Relaxed structures: Fm-3m Au(111) on R-3 Ba2BiSbO6(10-11)

8 cells of Au(111) on 2 of Ba2BiSbO6(10-11), with [10-1] along [1-10-1]; the film is strained by +4.3% and +3.1% in the plane and −4.8% along its normal. The learned potential PET-MAD placed the film on the substrate, for up to three pairs of terminations. DFT then relaxed up to 6 Å on each side of the interface, with the rest of the substrate held and the rest of the film rigid, and the same atoms of each slab alone.

The interface (40 Au, 16 Ba, 8 Bi, 48 O and 8 Sb atoms), relaxed in r2SCAN+rVV10:
120
Lattice="6.0145 0 0 -0.1034 10.4764 0 0 0 44.8" pbc="T T F"
Bi 5.882 6.919 7.156
O 5.775 4.995 7.864
O 2.934 10.005 7.998
Ba 5.665 0.249 8.196
Ba 2.812 4.643 8.17
O 1.584 7.278 8.275
O 1.232 2.548 8.412
O 4.378 2.531 8.436
O 4.516 7.664 8.517
Sb 2.796 8.643 9.318
Sb 5.821 3.444 9.364
O 1.172 9.493 10.141
O 4.435 4.507 10.334
Ba 2.785 1.593 10.415
O 1.174 4.496 10.381
O 4.045 9.698 10.521
Ba 5.876 6.922 10.717
O 2.823 7.251 10.725
O 5.83 2.007 10.774
Bi 2.868 5.166 11.845
Bi 5.781 10.425 11.837
O 2.9 3.141 12.941
O 5.856 8.379 12.941
Ba 5.876 3.431 13.088
Ba 2.817 8.67 13.088
O 1.647 0.628 13.193
O 4.602 5.867 13.193
O 4.451 0.819 13.411
O 1.392 6.057 13.411
Sb 2.904 1.696 14.321
Sb 5.859 6.934 14.321
O 1.357 2.573 15.231
O 4.312 7.811 15.231
O 4.161 2.763 15.449
O 1.102 8.001 15.449
Ba 2.887 5.198 15.553
Ba 5.843 10.437 15.553
O 2.907 0.25 15.7
O 5.863 5.488 15.7
Bi 5.911 3.452 16.794
Bi 2.852 8.69 16.794
O 5.959 1.415 17.887
O 2.9 6.653 17.887
Ba 2.92 1.705 18.034
Ba 5.876 6.944 18.034
O 1.647 4.141 18.139
O 4.602 9.379 18.139
O 4.451 4.331 18.356
O 1.392 9.569 18.356
Sb 2.904 5.208 19.267
Sb 5.859 10.446 19.267
O 4.415 0.847 20.177
O 1.357 6.085 20.177
O 1.205 1.037 20.395
O 4.161 6.275 20.395
Ba 5.946 3.472 20.499
Ba 2.887 8.71 20.499
O 2.907 3.763 20.646
O 5.863 9.001 20.646
Bi 5.886 6.972 21.734
Bi 2.937 1.706 21.783
O 5.909 4.811 22.748
Ba 2.892 5.281 22.844
O 2.872 10.179 22.757
Ba 5.989 0.007 23.094
O 1.551 7.699 23.121
O 4.301 7.733 23.163
O 4.59 2.393 23.412
O 1.393 2.489 23.467
Sb 2.892 8.731 24.191
Sb 5.936 3.577 24.309
O 4.427 4.787 25.015
O 1.288 4.904 25.057
O 1.442 9.641 25.104
O 4.311 9.673 25.117
Ba 2.997 1.41 25.436
Ba 5.901 7.463 25.408
O 2.917 7.218 25.63
O 5.932 2.504 25.96
Bi 2.893 5.262 26.376
Au 5.969 2.995 28.112
Au 2.868 8.621 28.447
Au 1.49 0.607 28.538
Au 4.436 0.604 28.543
Au 2.963 3.075 28.527
Au 5.873 8.739 28.539
Au 1.26 6.249 28.598
Au 4.495 6.24 28.606
Au 1.375 4.228 30.625
Au 5.957 1.726 30.726
Au 4.47 4.234 30.657
Au 2.947 1.606 30.848
Au 2.883 6.805 30.825
Au 1.379 9.463 30.83
Au 4.352 9.46 30.832
Au 5.893 6.882 30.901
Au 1.439 2.517 33.04
Au 4.447 2.517 33.04
Au 2.917 5.136 33.04
Au 5.924 5.136 33.04
Au 1.388 7.755 33.04
Au 4.395 7.755 33.04
Au 2.865 10.375 33.04
Au 5.873 10.375 33.04
Au 1.462 0.773 35.294
Au 4.469 0.773 35.294
Au 2.94 3.392 35.294
Au 5.947 3.392 35.294
Au 1.41 6.011 35.294
Au 4.417 6.011 35.294
Au 2.888 8.63 35.294
Au 5.895 8.63 35.294
Au 2.964 1.652 37.59
Au 5.972 1.652 37.59
Au 1.435 4.271 37.59
Au 4.442 4.271 37.59
Au 2.913 6.89 37.59
Au 5.92 6.89 37.59
Au 1.383 9.509 37.59
Au 4.39 9.509 37.59

The slab of R-3 Ba2BiSbO6(10-11) alone (16 Ba, 8 Bi, 48 O and 8 Sb atoms), relaxed in r2SCAN+rVV10:
80
Lattice="6.0145 0 0 -0.1034 10.4764 0 0 0 33.6" pbc="T T F"
Bi 5.882 6.919 7.163
O 5.775 4.995 7.871
O 2.934 10.005 8.005
Ba 5.665 0.249 8.203
Ba 2.812 4.643 8.177
O 1.584 7.278 8.282
O 1.232 2.548 8.419
O 4.378 2.531 8.443
O 4.516 7.664 8.524
Sb 2.796 8.643 9.325
Sb 5.821 3.444 9.371
O 1.172 9.493 10.148
O 4.435 4.507 10.341
Ba 2.785 1.593 10.422
O 1.174 4.496 10.388
O 4.045 9.698 10.528
Ba 5.876 6.922 10.724
O 2.823 7.251 10.732
O 5.83 2.007 10.781
Bi 5.781 10.425 11.845
Bi 2.868 5.166 11.852
O 2.9 3.141 12.949
O 5.856 8.379 12.949
Ba 5.876 3.431 13.095
Ba 2.817 8.67 13.095
O 1.647 0.628 13.2
O 4.602 5.867 13.2
O 4.451 0.819 13.418
O 1.392 6.057 13.418
Sb 2.904 1.696 14.328
Sb 5.859 6.934 14.328
O 1.357 2.573 15.238
O 4.312 7.811 15.238
O 4.161 2.763 15.456
O 1.102 8.001 15.456
Ba 2.887 5.198 15.561
Ba 5.843 10.437 15.561
O 2.907 0.25 15.707
O 5.863 5.488 15.707
Bi 5.911 3.452 16.801
Bi 2.852 8.69 16.801
O 5.959 1.415 17.894
O 2.9 6.653 17.894
Ba 2.92 1.705 18.041
Ba 5.876 6.944 18.041
O 1.647 4.141 18.146
O 4.602 9.379 18.146
O 4.451 4.331 18.363
O 1.392 9.569 18.363
Sb 2.904 5.208 19.274
Sb 5.859 10.446 19.274
O 4.415 0.847 20.184
O 1.357 6.085 20.184
O 1.205 1.037 20.402
O 4.161 6.275 20.402
Ba 5.946 3.472 20.506
Ba 2.887 8.71 20.506
O 2.907 3.763 20.653
O 5.863 9.001 20.653
Bi 2.985 1.721 21.747
Bi 5.888 6.982 21.742
O 2.922 10.167 22.828
O 5.914 4.905 22.883
Ba 2.877 5.232 22.881
O 4.725 2.433 23.053
Ba 0.068 0.061 23.159
O 1.569 7.668 23.186
O 4.332 7.67 23.225
O 1.572 2.673 23.425
Sb 2.94 8.707 24.215
Sb 5.962 3.495 24.264
O 4.191 4.405 25.081
O 1.513 9.581 25.182
O 4.375 9.612 25.153
O 1.135 4.863 25.335
Ba 3.202 1.437 25.37
Ba -0.061 7.503 25.416
O 5.842 2.133 25.577
O 2.998 7.127 25.688
Bi 2.863 5.22 26.426

The strained slab of Fm-3m Au(111) alone (40 Au atoms), relaxed in r2SCAN+rVV10:
40
Lattice="6.0145 0 0 -0.1034 10.4764 0 0 0 22.4" pbc="T T F"
Au 1.439 0.735 6.686
Au 4.447 0.735 6.686
Au 2.917 3.354 6.686
Au 5.924 3.354 6.686
Au 1.388 5.973 6.686
Au 4.395 5.973 6.686
Au 2.865 8.592 6.686
Au 5.873 8.592 6.686
Au 2.945 1.617 8.951
Au 5.952 1.617 8.951
Au 1.415 4.236 8.951
Au 4.423 4.236 8.951
Au 2.893 6.856 8.951
Au 5.9 6.856 8.951
Au 1.364 9.475 8.951
Au 4.371 9.475 8.951
Au 1.442 2.511 11.198
Au 4.449 2.511 11.198
Au 2.919 5.13 11.198
Au 5.927 5.13 11.198
Au 1.39 7.749 11.198
Au 4.397 7.749 11.198
Au 2.868 10.368 11.198
Au 5.875 10.368 11.198
Au 1.464 0.766 13.452
Au 4.471 0.766 13.452
Au 2.942 3.385 13.452
Au 5.949 3.385 13.452
Au 1.412 6.004 13.452
Au 4.42 6.004 13.452
Au 2.89 8.623 13.452
Au 5.897 8.623 13.452
Au 2.967 1.645 15.748
Au 5.974 1.645 15.748
Au 1.437 4.264 15.748
Au 4.444 4.264 15.748
Au 2.915 6.883 15.748
Au 5.922 6.883 15.748
Au 1.385 9.502 15.748
Au 4.393 9.502 15.748
